Relaxed crystal structures

Ra3SnO (Pm-3m), relaxed in r2SCAN+rVV10:
{"group": "Pm-3m", "cell": {"a": 5.613}, "sites": [["Ra", "3c", 0, 0.5, 0.5], ["Sn", "1a", 0, 0, 0], ["O", "1b", 0.5, 0.5, 0.5]]}

Ba3SnO (P63/mmc), relaxed in r2SCAN+rVV10:
{"group": "P6_3/mmc", "cell": {"a": 7.639, "c": 6.377}, "sites": [["Ba", "6h", 0.1644, 0.3288, 0.25], ["Sn", "2d", "1/3", "2/3", 0.75], ["O", "2a", 0, 0, 0]]}

Ba3GeO (Pnma), relaxed in PBEsol:
{"group": "Pnma", "cell": {"a": 7.539, "b": 10.617, "c": 7.442}, "sites": [["Ba", "4c", 0.4836, 0.25, 0.0748], ["Ba", "8d", 0.2842, 0.0387, 0.7146], ["Ge", "4c", 0.0327, 0.25, 0.9884], ["O", "4b", 0, 0, 0.5]]}

Ba3GeO (R-3), relaxed in r2SCAN+rVV10:
{"group": "R-3", "cell": {"a": 7.483, "c": 20.671}, "sites": [["Ba", "18f", 0.3142, 0.0478, 0.2412], ["Ge", "6c", 0, 0, 0.3687], ["O", "6c", 0, 0, 0.1597]]}

Ba3GeO (R-3c), relaxed in r2SCAN+rVV10:
{"group": "R-3c", "cell": {"a": 7.586, "c": 18.308}, "sites": [["Ba", "18e", 0.4351, 0, 0.25], ["Ge", "6a", 0, 0, 0.25], ["O", "6b", 0, 0, 0]]}

Ba3GeO (Cmcm), relaxed in PBEsol:
{"group": "Cmcm", "cell": {"a": 4.145, "b": 13.797, "c": 10.328}, "sites": [["Ba", "4c", 0, 0.9457, 0.25], ["Ba", "8f", 0, 0.6299, 0.0487], ["Ge", "4c", 0, 0.2545, 0.25], ["O", "4a", 0, 0, 0]]}

Ba3PbO (Imma), relaxed in r2SCAN+rVV10:
{"group": "Imma", "cell": {"a": 7.71, "b": 10.901, "c": 7.719}, "sites": [["Ba", "4e", 0, 0.25, 0.0227], ["Ba", "8g", 0.25, 0.5114, 0.25], ["Pb", "4e", 0, 0.25, 0.5004], ["O", "4a", 0, 0, 0]]}

Ba3GeO (Im-3), relaxed in r2SCAN+rVV10:
{"group": "Im-3", "cell": {"a": 10.694}, "sites": [["Ba", "24g", 0, 0.2762, 0.2204], ["Ge", "2a", 0, 0, 0], ["Ge", "6b", 0, 0.5, 0.5], ["O", "8c", 0.25, 0.25, 0.25]]}

Ba3GeO (P42/nmc), relaxed in r2SCAN+rVV10:
{"group": "P4_2/nmc", "origin": 2, "cell": {"a": 10.675, "c": 10.69}, "sites": [["Ba", "8f", 0.0244, 0.9756, 0.25], ["Ba", "8g", 0.25, 0.0462, 0.5218], ["Ba", "8g", 0.25, 0.5425, 0.9732], ["Ge", "2a", 0.75, 0.25, 0.75], ["Ge", "2b", 0.75, 0.25, 0.25], ["Ge", "4d", 0.25, 0.25, 0.2661], ["O", "8e", 0, 0, 0]]}

Ba3GeO (Imma), relaxed in r2SCAN+rVV10:
{"group": "Imma", "cell": {"a": 7.531, "b": 10.718, "c": 7.544}, "sites": [["Ba", "4e", 0, 0.25, 0.0782], ["Ba", "8g", 0.25, 0.5404, 0.25], ["Ge", "4e", 0, 0.25, 0.5109], ["O", "4a", 0, 0, 0]]}

Ba3GeO (Pbcm), relaxed in r2SCAN+rVV10:
{"group": "Pbcm", "cell": {"a": 7.543, "b": 7.548, "c": 21.379}, "sites": [["Ba", "4c", 0.321, 0.25, 0], ["Ba", "4d", 0.1782, 0.24, 0.25], ["Ba", "8e", 0.5326, 0.0372, 0.1432], ["Ba", "8e", 0.973, 0.4775, 0.1067], ["Ge", "4c", 0.2448, 0.75, 0], ["Ge", "4d", 0.2577, 0.7836, 0.25], ["O", "8e", 0.25, 0.2557, 0.1249]]}
